Relaxed structures from a DFT study of OH adsorbed on amorphous HfO2 with 6.7 F per nm²

They can include metastable forms and reference structures, such as a clean host or a free molecule. Learned potentials proposed many of the starting structures, and made any amorphous part.

A slab (F8H7Hf28O56, net moment 1 μB), relaxed in r2SCAN+rVV10 with the first 49 atoms held:
99
Lattice="11.0452 0 0 -0.3012 10.8186 0 0 0 30" pbc="T T F"
H 3.936 6.808 5
O 4.146 7.473 5.655
H 0.503 1.544 6.021
H 2.618 3.776 6.006
O 1.034 0.885 6.479
O 1.971 3.436 6.627
H 6.892 8.544 6.691
O 1.544 9.102 6.869
O 9.528 8.735 7.066
Hf 3.057 7.979 7.209
H 4.377 10.627 7.22
O 2.018 6.307 7.3
O 4.565 9.685 7.311
O 6.901 8.257 7.61
Hf -0.088 9.996 7.559
O 10.165 4.413 7.75
Hf 2.333 1.742 7.914
O 4.261 1.958 7.916
Hf 1.026 4.792 7.981
H 6.879 6.044 7.958
O 9.872 0.572 8.287
O 6.962 5.309 8.578
O 7.571 2.533 8.751
Hf 8.725 8.243 8.782
O 1.72 0.124 8.932
Hf 5.617 9.168 9.042
O 1.548 3.061 9.13
Hf 8.717 4.309 9.109
O 3.958 7.954 9.117
Hf 5.618 2.347 9.356
O 9.403 6.454 9.389
O 10.53 9.066 9.431
O 5.564 0.263 9.567
Hf 8.797 1.012 9.78
O 7.66 9.826 9.836
O 0.983 5.385 9.872
O 5.046 4.194 9.951
O 6.887 7.56 9.973
O 9.74 2.813 10.215
Hf 6.206 5.764 10.69
O 1.466 8.172 10.661
Hf 0.733 10.249 10.7
Hf -0.152 6.857 10.828
Hf 0.517 3.438 10.92
O 7.726 4.499 10.956
O 4.279 2.079 11.061
O 6.846 1.814 11.203
Hf 3.387 7.977 11.179
O 5.192 9.052 11.168
O 10.112 0.288 11.216
O 0.885 1.432 11.373
O 4.166 6.144 11.357
O 10.312 5.015 11.599
O 2.712 10.182 11.56
Hf 5.276 0.338 11.686
Hf 4.048 3.947 11.829
O 9.397 8.161 11.802
Hf 7.343 8.699 11.825
O 2.039 4.024 12.158
O 6.833 6.814 12.403
Hf 7.392 3.18 12.625
O 6.736 10.444 12.613
O 5.781 4.413 12.657
O 0.387 9.89 12.734
O 0.399 6.832 12.914
Hf 10.731 1.041 13.149
O 2.975 8.087 13.235
O 8.815 1.791 13.254
O -0.018 3.126 13.275
O 4.357 0.175 13.478
O 3.789 2.748 13.54
Hf 10.313 5.099 13.602
O 8.331 4.699 13.739
Hf 2.218 10.075 13.715
Hf 10.102 8.562 13.778
O 1.534 1.181 14.044
O 6.384 1.946 13.983
O 7.883 8.544 13.955
Hf 1.946 3.304 14.159
Hf 7.494 6.545 14.256
O 9.495 10.456 14.301
Hf 7.809 0.411 14.438
O 3.312 5.157 14.373
Hf 1.903 6.848 14.415
O 9.505 6.752 14.63
O 0.865 5.026 14.845
F 5.487 7.106 14.804
Hf 4.618 1.559 14.943
O 0.933 8.575 14.858
F 3.007 10.738 15.601
O 6.062 0.099 15.658
F 5.179 3.494 15.799
Hf 4.638 5.466 15.788
F 2.865 2.577 15.881
F 6.77 5.505 15.92
F 8.483 1.314 16.01
F 3.183 7.059 16.038
H 5.395 10.088 15.978
F 4.195 5.285 17.614

A slab (F8H7Hf28O56, net moment 1 μB), relaxed in r2SCAN+rVV10 with the first 49 atoms held:
99
Lattice="11.0452 0 0 -0.3012 10.8186 0 0 0 30" pbc="T T F"
H 3.936 6.808 5
O 4.146 7.473 5.655
H 0.503 1.544 6.021
H 2.618 3.776 6.006
O 1.034 0.885 6.479
O 1.971 3.436 6.627
H 6.892 8.544 6.691
O 1.544 9.102 6.869
O 9.528 8.735 7.066
Hf 3.057 7.979 7.209
H 4.377 10.627 7.22
O 2.018 6.307 7.3
O 4.565 9.685 7.311
O 6.901 8.257 7.61
Hf -0.088 9.996 7.559
O 10.165 4.413 7.75
Hf 2.333 1.742 7.914
O 4.261 1.958 7.916
Hf 1.026 4.792 7.981
H 6.879 6.044 7.958
O 9.872 0.572 8.287
O 6.962 5.309 8.578
O 7.571 2.533 8.751
Hf 8.725 8.243 8.782
O 1.72 0.124 8.932
Hf 5.617 9.168 9.042
O 1.548 3.061 9.13
Hf 8.717 4.309 9.109
O 3.958 7.954 9.117
Hf 5.618 2.347 9.356
O 9.403 6.454 9.389
O 10.53 9.066 9.431
O 5.564 0.263 9.567
Hf 8.797 1.012 9.78
O 7.66 9.826 9.836
O 0.983 5.385 9.872
O 5.046 4.194 9.951
O 6.887 7.56 9.973
O 9.74 2.813 10.215
Hf 6.206 5.764 10.69
O 1.466 8.172 10.661
Hf 0.733 10.249 10.7
Hf -0.152 6.857 10.828
Hf 0.517 3.438 10.92
O 7.726 4.499 10.956
O 4.279 2.079 11.061
O 6.846 1.814 11.203
Hf 3.387 7.977 11.179
O 5.192 9.052 11.168
O 10.11 0.289 11.226
O 0.896 1.435 11.369
O 4.179 6.152 11.367
O 2.768 10.228 11.55
O 10.304 5.027 11.596
Hf 5.16 0.323 11.69
Hf 4.044 3.947 11.839
O 9.415 8.181 11.773
Hf 7.364 8.67 11.755
O 2.036 4.054 12.138
O 6.871 6.808 12.392
O 6.738 10.443 12.478
Hf 7.365 3.139 12.668
O 5.787 4.388 12.654
O 0.418 9.923 12.74
O 0.376 6.861 12.912
Hf 10.765 1.072 13.154
O -0.025 3.154 13.248
O 2.939 8.112 13.219
O 8.84 1.78 13.336
O 3.77 2.769 13.546
O 4.458 0.118 13.577
Hf 10.283 5.119 13.592
O 8.298 4.721 13.775
Hf 10.139 8.597 13.765
Hf 2.265 10.1 13.773
O 7.896 8.648 13.881
O 1.53 1.229 14.062
O 6.448 1.81 14.072
Hf 7.817 0.165 14.198
Hf 1.952 3.349 14.152
O 3.275 5.244 14.343
Hf 7.495 6.6 14.264
Hf 1.881 6.866 14.41
O 9.552 10.499 14.381
O 9.489 6.809 14.609
F 5.462 7.154 14.663
O 0.824 5.057 14.838
O 0.912 8.609 14.871
Hf 4.632 1.626 15.07
F 5.247 3.726 15.511
O 3.014 10.745 15.627
Hf 4.621 5.59 15.757
F 6.596 10.512 15.815
F 2.837 2.74 15.898
F 6.773 5.732 15.992
F 3.144 7.141 16.025
H 2.53 10.778 16.458
F 5.206 1.532 16.89
F 4.181 5.318 17.57

A slab (F8H7Hf28O56, net moment 1 μB), relaxed in r2SCAN+rVV10 with the first 49 atoms held:
99
Lattice="11.0452 0 0 -0.3012 10.8186 0 0 0 30" pbc="T T F"
H 3.936 6.808 5
O 4.146 7.473 5.655
H 0.503 1.544 6.021
H 2.618 3.776 6.006
O 1.034 0.885 6.479
O 1.971 3.436 6.627
H 6.892 8.544 6.691
O 1.544 9.102 6.869
O 9.528 8.735 7.066
Hf 3.057 7.979 7.209
H 4.377 10.627 7.22
O 2.018 6.307 7.3
O 4.565 9.685 7.311
O 6.901 8.257 7.61
Hf -0.088 9.996 7.559
O 10.165 4.413 7.75
Hf 2.333 1.742 7.914
O 4.261 1.958 7.916
Hf 1.026 4.792 7.981
H 6.879 6.044 7.958
O 9.872 0.572 8.287
O 6.962 5.309 8.578
O 7.571 2.533 8.751
Hf 8.725 8.243 8.782
O 1.72 0.124 8.932
Hf 5.617 9.168 9.042
O 1.548 3.061 9.13
Hf 8.717 4.309 9.109
O 3.958 7.954 9.117
Hf 5.618 2.347 9.356
O 9.403 6.454 9.389
O 10.53 9.066 9.431
O 5.564 0.263 9.567
Hf 8.797 1.012 9.78
O 7.66 9.826 9.836
O 0.983 5.385 9.872
O 5.046 4.194 9.951
O 6.887 7.56 9.973
O 9.74 2.813 10.215
Hf 6.206 5.764 10.69
O 1.466 8.172 10.661
Hf 0.733 10.249 10.7
Hf -0.152 6.857 10.828
Hf 0.517 3.438 10.92
O 7.726 4.499 10.956
O 4.279 2.079 11.061
O 6.846 1.814 11.203
Hf 3.387 7.977 11.179
O 5.192 9.052 11.168
O 10.107 0.29 11.219
O 0.884 1.431 11.37
O 4.165 6.142 11.356
O 10.309 5.016 11.596
O 2.713 10.181 11.562
Hf 5.28 0.337 11.69
Hf 4.047 3.948 11.824
O 9.398 8.162 11.799
Hf 7.341 8.7 11.831
O 2.04 4.024 12.156
O 6.837 6.809 12.4
Hf 7.387 3.183 12.623
O 6.723 10.437 12.635
O 5.777 4.414 12.657
O 0.389 9.89 12.736
O 0.396 6.831 12.914
Hf 10.731 1.04 13.148
O 2.97 8.082 13.235
O 8.813 1.803 13.285
O -0.023 3.129 13.266
O 4.364 0.159 13.484
O 3.782 2.74 13.539
Hf 10.306 5.102 13.599
O 8.325 4.697 13.745
Hf 2.217 10.067 13.722
Hf 10.095 8.559 13.775
O 7.888 8.528 13.948
O 1.527 1.187 14.04
O 6.364 1.951 13.959
Hf 1.935 3.309 14.153
Hf 7.486 6.544 14.258
O 9.486 10.454 14.283
O 3.304 5.143 14.37
Hf 1.899 6.846 14.415
Hf 7.81 0.44 14.454
O 9.504 6.748 14.633
O 0.856 5.023 14.846
F 5.467 7.066 14.766
Hf 4.594 1.559 14.925
O 0.934 8.572 14.86
F 6.023 0.121 15.612
F 2.977 10.775 15.594
F 5.186 3.478 15.806
Hf 4.631 5.455 15.787
F 2.857 2.595 15.879
F 6.764 5.511 15.936
F 3.171 7.029 16.047
O 8.43 1.202 16.136
H 8.146 1.521 16.989
F 4.209 5.263 17.62
